Relaxed structures from a DFT study of an N vacancy near the interface of Si3N4 on the polar faces of GaN

They can include metastable forms and reference structures, such as a clean host or a free molecule. Learned potentials proposed many of the starting structures, and made any amorphous part.

A periodic cell (Ga75H21N145Si50, charge +2, net moment 1 μB), relaxed in r2SCAN:
291
Lattice="11.4786 0 0 -0.4415 11.4701 0 -0.2932 -0.2245 23.9293" pbc="T T T"
H 7.348 10.399 0.032
N 10.191 1.24 0.432
N 0.038 6.626 0.605
N 9.201 4.412 0.682
N 1.733 0.455 0.842
N 7.004 1.953 0.769
N 3.862 2.736 0.842
N 0.78 3.588 0.827
N 6.141 4.982 0.751
N 3.074 5.805 0.832
N 2.218 8.897 0.84
N 10.584 9.645 0.794
N 8.331 7.367 0.917
N 5.297 8.106 0.887
N 4.421 11.185 0.919
N 7.479 10.427 1.03
Ga 8.758 2.513 1.25
Ga 0.439 1.697 1.363
Ga 5.717 3.18 1.428
Ga 10.964 4.879 1.448
Ga 4.766 6.284 1.413
Ga 1.814 7.063 1.382
Ga 10.154 7.859 1.383
Ga 0.883 10.207 1.403
Ga 9.296 10.982 1.35
Ga 3.385 0.949 1.522
Ga 2.599 4.125 1.472
Ga 7.86 5.574 1.458
Ga 3.961 9.363 1.504
Ga 6.663 0.309 1.608
Ga 7.033 8.631 1.558
N 0.375 1.757 3.332
N 8.808 2.515 3.258
N 10.123 7.863 3.325
N 9.252 10.952 3.313
N 3.494 0.97 3.441
N 5.678 3.268 3.371
N 2.589 4.022 3.402
N 10.983 4.84 3.353
N 7.89 5.562 3.371
N 4.831 6.333 3.373
N 1.715 7.108 3.353
N 3.937 9.389 3.414
N 0.84 10.143 3.367
N 6.583 0.217 3.492
N 7.027 8.63 3.458
Ga 1.694 0.466 4.012
Ga 10.112 1.256 4.002
Ga 7.04 2.031 4.016
Ga 3.919 2.761 4.049
Ga 0.822 3.522 4.008
Ga 9.224 4.28 3.988
Ga 6.117 5.048 4.022
Ga 3.042 5.826 3.995
Ga -0.032 6.615 4.024
Ga 8.368 7.345 4.025
Ga 2.146 8.88 4.03
Ga 10.561 9.659 3.995
Ga 5.252 8.099 4.06
Ga 7.502 10.424 4.051
Ga 4.364 11.173 4.086
N 9.222 4.282 5.931
N 3.031 5.816 5.947
N 10.543 9.658 5.943
N 1.696 0.469 5.97
N 10.103 1.236 5.958
N 7.019 2.006 5.96
N 3.913 2.758 5.986
N 0.82 3.519 5.955
N 6.123 5.043 5.956
N -0.056 6.592 5.962
N 8.352 7.351 5.957
N 5.239 8.106 5.987
N 2.142 8.887 5.97
N 7.472 10.419 5.983
N 4.354 11.172 6.014
Ga 6.572 0.218 6.612
Ga 3.454 0.979 6.63
Ga 0.388 1.742 6.633
Ga 8.778 2.505 6.603
Ga 5.68 3.261 6.608
Ga 2.584 4.036 6.606
Ga 10.988 4.798 6.589
Ga 7.892 5.561 6.564
Ga 4.793 6.311 6.599
Ga 1.721 7.097 6.594
Ga 10.112 7.887 6.602
Ga 7.014 8.628 6.586
Ga 3.906 9.379 6.616
Ga 0.822 10.161 6.629
Ga 9.233 10.922 6.622
N 8.76 2.5 8.547
N 10.99 4.794 8.537
N 7.879 5.57 8.496
N 4.788 6.294 8.54
N 1.716 7.094 8.53
N 10.108 7.911 8.547
N 6.996 8.63 8.521
N 3.894 9.362 8.549
N 6.548 0.2 8.565
N 3.445 0.976 8.58
N 0.389 1.732 8.6
N 5.666 3.243 8.551
N 2.575 4.023 8.558
N 0.82 10.158 8.595
N 9.217 10.916 8.573
Ga 9.203 4.306 9.123
Ga -0.057 6.605 9.126
Ga 8.333 7.358 9.114
Ga 5.233 8.086 9.134
Ga 10.087 1.231 9.198
Ga 6.991 1.982 9.191
Ga 3.896 2.758 9.216
Ga 0.829 3.519 9.235
Ga 6.127 5.024 9.152
Ga 3.012 5.805 9.187
Ga 2.135 8.864 9.212
Ga 7.444 10.4 9.182
Ga 4.317 11.147 9.168
Ga 1.709 0.451 9.285
Ga 10.547 9.685 9.277
N 9.183 4.338 11.047
N -0.074 6.634 11.046
N 8.332 7.378 11.028
N 10.055 1.239 11.136
N 6.131 4.987 11.099
N 2.995 5.797 11.13
N 5.234 8.047 11.068
N 7.418 10.391 11.146
N 4.263 11.096 11.104
N 6.979 1.955 11.16
N 3.887 2.761 11.174
N 0.812 3.525 11.231
N 2.138 8.832 11.165
N 1.717 0.434 11.279
N 10.547 9.746 11.308
Ga 10.945 4.865 11.629
Ga 6.466 0.146 11.706
Ga 8.761 2.559 11.682
Ga 7.857 5.624 11.696
Ga 4.785 6.251 11.684
Ga 10.078 7.903 11.704
Ga 6.984 8.589 11.687
Ga 3.923 9.283 11.734
Ga 3.494 0.97 11.84
Ga 0.338 1.712 11.847
Ga 5.663 3.224 11.77
Ga 1.667 7.048 11.778
Ga 2.582 4.052 11.901
Ga 9.111 10.994 11.852
Ga 0.92 10.1 11.986
H 0.184 1.52 13.386
N 6.042 -0.073 13.527
H 3.864 1.161 13.462
N 8.918 2.935 13.538
N 10.764 5.191 13.569
N 8.055 5.772 13.618
N 4.976 6.091 13.583
N 9.974 7.819 13.608
N 6.958 8.278 13.579
N 1.385 7.107 13.703
N 4.043 8.664 13.728
N 5.537 3.133 13.849
N 2.906 4.248 13.787
N 8.964 -0.033 13.918
N 1.56 9.795 13.929
H -0.041 4.528 13.978
H 6.504 3.366 14.104
Si 9.114 4.559 14.054
Si 8.374 7.413 14.115
H 4.247 9.607 14.097
Si -0.235 6.83 14.194
Si 5.474 7.593 14.172
Si 4.518 4.635 14.323
H 0.388 2.648 14.393
Si 2.374 8.308 14.437
Si 5.489 1.283 14.508
H 9.262 10.941 14.46
Si 6.894 11.149 14.604
Si 8.756 1.681 14.674
N 0.497 3.356 15.131
N 7.173 1.351 15.231
Si 2.132 3.846 15.238
Si 0.877 10.575 15.211
N 1.477 0.785 15.483
N 9.159 4.301 15.724
N 10.645 10.596 15.657
N 8.44 7.862 15.83
N 4.58 0.414 15.894
N 10.024 1.77 15.88
N 3.324 2.714 15.856
N 5.682 7.618 15.889
N 6.53 10.161 15.931
N -0.417 6.775 15.967
Si 10.535 3.378 16.119
N 4.654 4.825 16.056
N 2.781 7.951 16.126
Si -0.152 0.764 16.228
Si 2.971 1.146 16.274
H 8.99 5.078 16.345
N 1.897 5.209 16.382
Si 7.005 8.582 16.42
Si 9.776 7.582 16.835
N 1.289 10.001 16.839
Si 4.509 3.343 16.949
Si 4.358 7.889 16.872
Si 5.18 10.823 16.901
H 6.385 2.046 17.038
Si 0.379 5.624 17.007
Si 3.403 5.387 17.164
Si -0.348 10.168 17.265
Si 2.435 9.037 17.539
N 4.182 9.511 17.527
N 11.036 4.128 17.555
N 5.661 2.364 17.691
N 2.526 1.341 17.925
H 6.88 5.978 17.861
N 10.354 8.848 17.924
N -0.145 0.293 17.974
N 9.439 6.434 18.052
N 4.059 6.659 18.073
N 7.082 8.762 18.14
N 6.717 0.094 18.179
N 3.481 4.017 18.206
H 1.862 0.664 18.273
Si 7.998 5.979 18.821
Si 2.693 2.715 18.919
Si 7.295 10.373 18.858
Si 10.139 3.91 19.034
Si 5.806 1.293 19.132
N 9.713 2.235 19.128
Si 10.681 6.639 19.241
N 1.826 8.668 19.16
H 8.708 2.223 19.275
Si 10.37 0.67 19.385
N 8.471 4.452 19.432
N 8.928 10.682 19.434
Si 10.055 9.307 19.592
Si 6.545 8.12 19.703
Si 4.329 6.247 19.764
N -0.292 5.148 19.881
N 3.97 2.194 19.987
N 1.423 3.088 20.038
N 4.459 11.249 20.009
N 5.473 4.869 20.138
N 7.571 6.882 20.239
N 4.942 7.86 20.243
N 10 7.768 20.303
N 6.615 9.739 20.32
Si 1.584 10.054 20.316
N 6.467 2.444 20.353
N 2.636 6.045 20.424
N 2.15 0.297 20.547
Si 7.164 4.027 20.454
N -0.11 9.957 20.48
Si 1.258 4.779 20.642
Si 4.952 3.333 20.728
Si 2.128 7.706 20.746
Si 3.777 0.698 20.783
Si 4.679 9.624 20.782
N 11.001 0.933 21.137
Si 1.136 1.608 21.075
H -0.431 10.748 21.054
N 2.873 9.272 21.321
Si 8.773 7.358 21.459
H 0.233 8.364 21.849
N 0.764 7.494 21.89
Si 7.293 10.072 21.881
N 8.372 0.268 22.131
N 7.377 4.299 22.183
N 0.777 4.863 22.313
N 9.596 6.015 22.346
N 8.274 8.757 22.273
H 7.57 0.847 22.404
N 4.526 3.581 22.375
N 5.475 10.088 22.403
N 4.064 0.891 22.473
Si 9.825 1.252 22.513
N 10.141 3.044 22.494
H 5.456 6.083 22.529
N 1.692 2.301 22.554
Si 8.989 4.397 22.846
Si -0.144 6.261 22.75
Si 5.787 4.705 22.94
Si 0.394 3.376 23.04
Si 3.411 2.408 23.069
Si 4.445 11.12 23.213
H 1.964 8.675 23.747
H 10.213 9.41 23.703
H 7.992 7.287 23.835
H 5.034 7.939 23.798

A periodic cell (Ga75H21N145Si50, net moment 1 μB), relaxed in r2SCAN:
291
Lattice="11.4786 0 0 -0.4415 11.4701 0 -0.2932 -0.2245 23.9293" pbc="T T T"
H 7.394 10.475 0.047
N 10.2 1.254 0.459
N 0.047 6.635 0.602
N 9.223 4.438 0.688
N 6.143 5.014 0.742
N 3.874 2.744 0.848
N 0.788 3.593 0.84
N 3.083 5.816 0.85
N 2.229 8.908 0.83
N 10.594 9.658 0.797
N 1.742 0.468 0.877
N 7.062 2.053 0.904
N 8.339 7.388 0.908
N 5.305 8.131 0.883
N 4.443 11.208 0.929
N 7.509 10.45 1.048
Ga 8.812 2.558 1.291
Ga 0.451 1.708 1.374
Ga 5.718 3.227 1.447
Ga 10.982 4.901 1.444
Ga 7.868 5.592 1.442
Ga 4.778 6.316 1.395
Ga 1.824 7.083 1.364
Ga 10.162 7.87 1.368
Ga 0.898 10.213 1.393
Ga 9.316 11.004 1.363
Ga 3.428 0.93 1.498
Ga 2.612 4.127 1.462
Ga 7.041 8.659 1.542
Ga 3.977 9.423 1.466
Ga 6.668 0.348 1.588
N 0.389 1.771 3.349
N 8.845 2.54 3.305
N 1.723 7.126 3.348
N 10.132 7.877 3.322
N 9.27 10.969 3.332
N 3.506 0.986 3.442
N 5.676 3.297 3.397
N 2.596 4.037 3.404
N 10.996 4.86 3.357
N 7.899 5.579 3.367
N 4.842 6.354 3.369
N 3.947 9.406 3.404
N 0.85 10.152 3.369
N 6.603 0.239 3.498
N 7.037 8.649 3.452
Ga 1.712 0.478 3.998
Ga 10.131 1.269 4.02
Ga 7.055 2.053 4
Ga 3.922 2.772 4.047
Ga 0.832 3.538 4.006
Ga 9.238 4.307 3.996
Ga 6.124 5.072 4.021
Ga 3.052 5.842 3.977
Ga -0.02 6.633 4.016
Ga 8.373 7.363 4.013
Ga 5.258 8.122 4.044
Ga 2.164 8.896 4.016
Ga 10.573 9.671 3.992
Ga 7.511 10.445 4.043
Ga 4.382 11.19 4.068
N 9.228 4.302 5.943
N 3.037 5.829 5.941
N 10.549 9.668 5.946
N 1.703 0.48 5.969
N 10.111 1.247 5.977
N 7.026 2.022 5.959
N 3.915 2.771 5.992
N 0.825 3.532 5.958
N 6.128 5.061 5.961
N -0.05 6.606 5.961
N 8.357 7.366 5.954
N 5.244 8.12 5.981
N 2.15 8.899 5.966
N 7.479 10.431 5.984
N 4.362 11.185 6.01
Ga 6.578 0.233 6.603
Ga 3.461 0.989 6.624
Ga 0.398 1.754 6.634
Ga 8.782 2.519 6.601
Ga 5.684 3.274 6.601
Ga 2.589 4.05 6.603
Ga 10.995 4.812 6.589
Ga 7.895 5.577 6.564
Ga 4.796 6.327 6.593
Ga 1.728 7.11 6.586
Ga 10.116 7.898 6.598
Ga 7.017 8.642 6.579
Ga 3.913 9.394 6.607
Ga 0.828 10.172 6.622
Ga 9.238 10.931 6.623
N 8.76 2.51 8.548
N 5.665 3.253 8.549
N 10.991 4.802 8.538
N 7.878 5.579 8.497
N 4.786 6.303 8.538
N 1.717 7.102 8.526
N 10.107 7.92 8.545
N 6.994 8.64 8.518
N 3.894 9.372 8.543
N 6.549 0.21 8.562
N 3.447 0.984 8.578
N 0.39 1.741 8.603
N 2.575 4.033 8.557
N 0.819 10.165 8.59
N 9.216 10.923 8.577
Ga 9.203 4.315 9.123
Ga -0.057 6.613 9.124
Ga 8.331 7.368 9.112
Ga 5.23 8.095 9.131
Ga 10.086 1.24 9.198
Ga 6.989 1.992 9.19
Ga 3.895 2.766 9.217
Ga 0.831 3.528 9.239
Ga 6.125 5.033 9.152
Ga 3.011 5.813 9.189
Ga 2.135 8.872 9.208
Ga 7.442 10.41 9.184
Ga 4.318 11.156 9.169
Ga 1.709 0.457 9.282
Ga 10.547 9.693 9.279
N 9.179 4.342 11.042
N -0.081 6.637 11.039
N 8.324 7.383 11.022
N 10.048 1.244 11.136
N 6.125 4.99 11.099
N 2.988 5.802 11.131
N 5.224 8.049 11.063
N 7.412 10.398 11.149
N 4.26 11.1 11.104
N 6.974 1.963 11.157
N 3.88 2.766 11.173
N 0.809 3.53 11.232
N 2.132 8.836 11.157
N 1.708 0.436 11.265
N 10.541 9.751 11.305
Ga 10.94 4.869 11.636
Ga 6.458 0.156 11.713
Ga 8.756 2.566 11.687
Ga 7.854 5.627 11.698
Ga 4.777 6.253 11.69
Ga 10.071 7.906 11.704
Ga 6.974 8.591 11.685
Ga 3.914 9.287 11.736
Ga 0.335 1.714 11.847
Ga 5.653 3.226 11.776
Ga 1.656 7.054 11.782
Ga 3.48 0.972 11.854
Ga 2.577 4.057 11.918
Ga 9.106 11 11.863
Ga 0.915 10.104 11.988
H 3.783 1.139 13.447
H 0.183 1.51 13.38
N 6.049 -0.037 13.536
N 8.905 2.94 13.539
N 10.753 5.189 13.56
N 8.044 5.77 13.614
N 4.968 6.086 13.585
N 9.956 7.818 13.594
N 6.94 8.273 13.567
N 1.363 7.115 13.694
N 4.026 8.667 13.719
N 2.897 4.259 13.798
N 8.966 -0.024 13.921
N 5.532 3.128 13.859
N 1.546 9.804 13.914
H -0.056 4.528 13.989
H 6.498 3.373 14.105
Si 9.109 4.564 14.064
Si 8.359 7.415 14.114
H 4.228 9.603 14.105
Si -0.258 6.827 14.209
Si 5.458 7.593 14.173
Si 4.503 4.636 14.341
H 0.395 2.646 14.412
Si 2.351 8.31 14.438
Si 5.522 1.301 14.55
H 9.27 10.954 14.47
Si 6.9 11.156 14.616
Si 8.77 1.694 14.688
N 0.491 3.375 15.125
Si 0.858 10.588 15.195
N 7.191 1.358 15.258
Si 2.113 3.881 15.263
N 1.47 0.795 15.477
N 10.626 10.621 15.625
N 9.157 4.308 15.728
N 8.415 7.86 15.814
N 4.584 0.428 15.891
N 10.033 1.794 15.887
N 3.309 2.724 15.861
N -0.437 6.771 15.944
N 5.656 7.622 15.882
N 6.522 10.159 15.928
Si 10.55 3.412 16.143
N 4.645 4.819 16.07
N 2.761 7.954 16.114
Si -0.155 0.774 16.243
Si 2.963 1.154 16.268
H 9.002 5.085 16.358
N 1.876 5.221 16.41
Si 6.987 8.572 16.422
Si 9.752 7.551 16.823
N 1.256 9.99 16.803
Si 4.332 7.882 16.874
Si 5.173 10.817 16.913
Si 4.501 3.334 16.966
H 6.379 2.034 17.074
Si 0.381 5.721 17.123
Si 3.378 5.37 17.185
Si -0.386 10.151 17.233
Si 2.403 9.041 17.528
N 4.155 9.513 17.504
N 11.032 4.127 17.584
N 5.645 2.348 17.713
N 2.524 1.318 17.92
H 6.824 5.962 17.88
N 10.305 8.846 17.876
N -0.164 0.267 17.965
N 9.39 6.392 18.011
N 4.042 6.649 18.072
N 7.047 8.742 18.132
N 6.695 0.075 18.197
N 3.471 3.992 18.221
H 1.881 0.626 18.276
H 8.741 2.162 18.766
Si 7.975 5.947 18.803
Si 2.697 2.679 18.936
Si 7.283 10.343 18.873
N 9.684 2.187 19.144
Si 10.12 3.872 19.065
Si 10.761 6.522 19.126
N 1.805 8.678 19.13
Si 5.764 1.26 19.173
Si 10.349 0.632 19.394
N 8.427 4.402 19.388
N 8.924 10.64 19.427
Si 10.059 9.239 19.568
Si 6.532 8.086 19.706
Si 4.31 6.216 19.767
N 3.982 2.135 19.985
N -0.384 5.039 19.967
N 4.442 11.194 20.049
N 1.433 3.043 20.055
N 5.451 4.835 20.139
N 7.569 6.849 20.228
N 10.046 7.676 20.221
N 4.93 7.816 20.247
N 6.624 9.695 20.32
Si 1.572 10.02 20.314
N 6.447 2.409 20.377
Si 7.163 3.975 20.446
N 2.601 6.014 20.401
N -0.128 9.921 20.474
N 2.137 0.263 20.552
Si 1.202 4.732 20.638
Si 4.942 3.3 20.738
Si 2.099 7.675 20.72
Si 3.765 0.646 20.835
Si 4.64 9.563 20.846
H -0.458 10.702 21.05
N 10.988 0.918 21.134
Si 1.131 1.572 21.087
N 2.838 9.206 21.316
Si 8.818 7.318 21.396
H 0.203 8.327 21.819
N 0.747 7.465 21.878
Si 7.282 9.998 21.886
N 8.383 0.204 22.182
N 7.379 4.276 22.18
N 8.325 8.708 22.237
N 0.796 4.84 22.336
N 4.518 3.573 22.382
N 9.601 5.993 22.351
N 5.471 9.979 22.411
N 4.042 0.86 22.498
Si 9.813 1.23 22.512
N 10.139 3.022 22.515
H 5.461 6.078 22.508
H 7.582 0.723 22.577
N 1.68 2.268 22.571
Si -0.145 6.236 22.736
Si 8.994 4.386 22.839
Si 5.787 4.7 22.923
Si 0.395 3.355 23.048
Si 3.421 2.373 23.07
Si 5.215 -0.157 23.251
H 1.979 8.702 23.735
H 10.212 9.423 23.706
H 8.013 7.312 23.823
H 5.05 7.995 23.795

A periodic cell (Ga75H21N145Si50, charge -1), relaxed in r2SCAN:
291
Lattice="11.4786 0 0 -0.4415 11.4701 0 -0.2932 -0.2245 23.9293" pbc="T T T"
H 7.23 10.306 0.022
N 10.159 1.238 0.446
N 0.008 6.6 0.643
N 9.175 4.4 0.695
N 1.681 0.431 0.848
N 6.987 1.97 0.806
N 3.839 2.723 0.843
N 0.756 3.57 0.845
N 6.126 4.989 0.768
N 10.53 9.628 0.795
N 4.3 11.096 0.775
N 3.047 5.782 0.89
N 8.297 7.358 0.934
N 5.257 8.083 0.894
N 2.156 8.851 0.853
N 7.411 10.408 1.011
Ga 8.735 2.501 1.244
Ga 9.228 10.976 1.309
Ga 6.522 0.276 1.443
Ga 3.371 0.906 1.444
Ga 0.4 1.684 1.352
Ga 5.689 3.18 1.406
Ga 10.935 4.86 1.448
Ga 4.746 6.265 1.414
Ga 1.772 7.03 1.398
Ga 10.122 7.836 1.379
Ga 0.835 10.179 1.383
Ga 2.575 4.086 1.47
Ga 7.841 5.561 1.461
Ga 3.905 9.343 1.48
Ga 6.992 8.618 1.554
N 0.351 1.741 3.337
N 8.79 2.503 3.272
N 10.096 7.847 3.335
N 9.214 10.938 3.296
N 6.526 0.197 3.4
N 3.469 0.948 3.401
N 5.649 3.262 3.371
N 2.564 4 3.415
N 10.958 4.823 3.367
N 7.87 5.55 3.385
N 4.81 6.318 3.388
N 1.687 7.087 3.38
N 3.903 9.366 3.407
N 0.807 10.122 3.364
N 6.995 8.614 3.462
Ga 1.676 0.45 3.981
Ga 10.086 1.237 3.988
Ga 7.007 1.996 3.955
Ga 3.897 2.732 4.026
Ga 0.798 3.504 4.005
Ga 9.2 4.263 3.99
Ga 6.096 5.031 4.02
Ga 3.021 5.803 3.988
Ga -0.061 6.597 4.027
Ga 8.34 7.335 4.022
Ga 2.116 8.864 4.022
Ga 10.524 9.65 3.979
Ga 7.45 10.428 4.002
Ga 5.221 8.086 4.054
Ga 4.338 11.157 4.05
N 7.001 1.985 5.929
N 9.206 4.272 5.94
N 10.522 9.647 5.939
N 1.683 0.455 5.957
N 10.087 1.222 5.955
N 3.898 2.74 5.978
N 0.805 3.506 5.96
N 6.109 5.031 5.962
N 3.018 5.801 5.953
N -0.073 6.58 5.973
N 8.334 7.343 5.962
N 5.22 8.095 5.989
N 2.125 8.875 5.971
N 7.448 10.413 5.955
N 4.337 11.157 5.995
Ga 6.553 0.207 6.596
Ga 3.441 0.962 6.619
Ga 0.374 1.727 6.623
Ga 8.756 2.489 6.586
Ga 5.668 3.241 6.591
Ga 2.573 4.019 6.602
Ga 10.973 4.784 6.593
Ga 7.876 5.551 6.566
Ga 4.78 6.298 6.6
Ga 1.708 7.084 6.593
Ga 10.096 7.877 6.602
Ga 6.996 8.625 6.576
Ga 3.889 9.37 6.611
Ga 0.804 10.15 6.619
Ga 9.209 10.91 6.609
N 8.753 2.493 8.537
N 5.663 3.235 8.541
N 10.988 4.784 8.542
N 7.873 5.562 8.5
N 4.786 6.286 8.545
N 1.715 7.086 8.533
N 10.103 7.902 8.549
N 6.99 8.626 8.517
N 3.888 9.354 8.549
N 6.542 0.192 8.557
N 3.441 0.962 8.573
N 0.383 1.722 8.594
N 2.573 4.013 8.558
N 0.812 10.145 8.587
N 9.207 10.905 8.567
Ga 9.199 4.298 9.127
Ga -0.058 6.597 9.133
Ga 8.327 7.352 9.117
Ga 5.229 8.08 9.142
Ga 10.08 1.223 9.194
Ga 6.987 1.976 9.19
Ga 3.895 2.745 9.217
Ga 0.829 3.507 9.241
Ga 6.124 5.013 9.162
Ga 3.01 5.796 9.197
Ga 2.13 8.857 9.222
Ga 7.437 10.395 9.189
Ga 4.314 11.138 9.178
Ga 1.703 0.437 9.282
Ga 10.542 9.679 9.282
N 9.193 4.338 11.046
N -0.061 6.629 11.047
N 8.337 7.373 11.026
N 10.056 1.236 11.129
N 6.139 4.98 11.11
N 3.004 5.796 11.136
N 5.242 8.043 11.075
N 4.274 11.089 11.111
N 6.987 1.957 11.155
N 3.895 2.749 11.166
N 0.824 3.516 11.234
N 2.145 8.832 11.174
N 7.423 10.391 11.154
N 1.714 0.419 11.256
N 10.552 9.741 11.307
Ga 10.959 4.861 11.649
Ga 6.47 0.153 11.72
Ga 8.77 2.562 11.692
Ga 7.868 5.623 11.721
Ga 4.793 6.248 11.708
Ga 10.087 7.894 11.716
Ga 6.996 8.582 11.705
Ga 0.346 1.698 11.847
Ga 5.663 3.212 11.784
Ga 1.675 7.047 11.808
Ga 3.93 9.278 11.757
Ga 3.482 0.958 11.866
Ga 2.601 4.044 11.919
Ga 9.122 10.992 11.87
Ga 0.927 10.097 12.017
H 3.724 1.103 13.44
H 0.201 1.469 13.377
N 8.944 2.943 13.539
N 6.093 -0.009 13.55
N 10.792 5.193 13.567
N 8.085 5.78 13.633
N 5.011 6.099 13.599
N 9.997 7.825 13.601
N 6.988 8.28 13.591
N 1.405 7.125 13.716
N 4.065 8.675 13.741
N 2.951 4.255 13.78
N 9.022 -0.032 13.92
N 5.577 3.127 13.869
H -0.02 4.526 14.001
N 1.574 9.808 13.959
H 6.548 3.378 14.091
Si 9.152 4.569 14.076
H 4.264 9.611 14.128
Si -0.219 6.834 14.24
Si 8.413 7.426 14.155
Si 5.503 7.604 14.2
H 0.446 2.616 14.418
Si 4.543 4.647 14.358
Si 2.385 8.323 14.48
H 9.318 10.945 14.473
Si 5.605 1.323 14.594
Si 6.955 11.156 14.617
Si 8.836 1.697 14.694
N 0.537 3.369 15.103
Si 2.157 3.888 15.247
N 7.262 1.361 15.271
Si 0.922 10.59 15.267
N 1.525 0.801 15.503
N 9.197 4.3 15.734
N 10.7 10.608 15.708
N 3.367 2.735 15.844
N 4.661 0.453 15.915
N 10.093 1.789 15.879
N 5.709 7.643 15.908
N 8.492 7.88 15.86
N 6.591 10.166 15.932
N -0.399 6.779 15.955
Si 10.606 3.413 16.145
N 4.682 4.848 16.081
N 2.812 8.032 16.162
Si -0.1 0.781 16.284
Si 3.021 1.176 16.289
N 1.918 5.23 16.347
H 9.057 5.081 16.364
Si 7.054 8.583 16.454
Si 9.851 7.579 16.888
Si 4.381 7.917 16.895
N 1.356 10.053 16.911
Si 5.279 10.857 16.935
Si 4.521 3.366 16.985
H 6.42 2.091 17.056
Si 3.386 5.408 17.184
Si 0.443 5.718 17.17
Si -0.295 10.194 17.333
N 4.266 9.558 17.542
N 11.064 4.108 17.581
Si 2.528 9.139 17.648
N 5.69 2.382 17.711
N 2.595 1.365 17.934
H 6.957 6.089 17.87
N -0.119 0.321 18.01
N 10.448 8.865 17.98
N 9.527 6.467 18.11
N 4.036 6.702 18.088
N 6.868 0.131 18.176
N 3.472 4.025 18.198
N 7.112 8.775 18.161
H 2.061 0.62 18.353
H 8.759 2.172 18.716
Si 8.076 6.048 18.837
Si 2.673 2.744 18.945
Si 7.398 10.369 18.886
Si 10.109 3.92 19.05
Si 5.927 1.307 19.148
N 9.669 2.222 19.165
Si 10.962 6.636 19.268
Si 10.381 0.692 19.425
N 8.415 4.461 19.376
N 2.087 8.845 19.365
N 9.014 10.665 19.488
Si 6.532 8.123 19.727
Si 10.153 9.276 19.681
Si 4.229 6.332 19.813
N 5.006 -0.043 19.954
N 1.335 3.049 20.004
N -0.427 5.044 19.989
N 3.851 2.314 20.102
N 5.405 4.947 20.171
Si 1.42 7.368 20.235
N 2.49 5.957 20.288
N 7.538 6.878 20.275
N 9.957 7.762 20.331
N 4.908 7.949 20.259
N 6.665 9.76 20.324
N 6.422 2.522 20.356
Si 7.131 4.095 20.428
N 2.166 0.354 20.515
Si 1.149 4.703 20.618
N 0.004 9.919 20.618
Si 1.735 10.102 20.574
Si 4.909 3.403 20.746
Si 3.802 0.763 20.796
Si 4.809 9.755 20.796
Si 1.147 1.624 21.067
N 11.011 0.947 21.152
H -0.366 10.715 21.15
Si 8.766 7.391 21.464
N 3.163 9.906 21.663
Si 7.293 10.097 21.921
N 0.781 7.539 22.008
H 0.204 8.379 21.951
N 8.38 0.3 22.134
N 7.365 4.333 22.181
N 0.771 4.867 22.342
N 8.248 8.763 22.337
H 7.568 0.848 22.442
N 4.521 3.654 22.413
N 9.569 6.036 22.405
N 5.553 10.16 22.408
N 4.096 0.959 22.477
Si 9.816 1.276 22.489
N 10.126 3.051 22.524
N 1.684 2.32 22.559
H 5.488 6.144 22.582
Si 8.975 4.417 22.841
Si -0.159 6.27 22.759
Si 5.789 4.743 22.94
Si 4.066 10.839 22.949
Si 3.436 2.423 23.047
Si 0.387 3.382 23.045
H 10.142 9.371 23.703
H 5.004 7.908 23.803
H 1.873 8.564 23.756
H 7.97 7.286 23.85
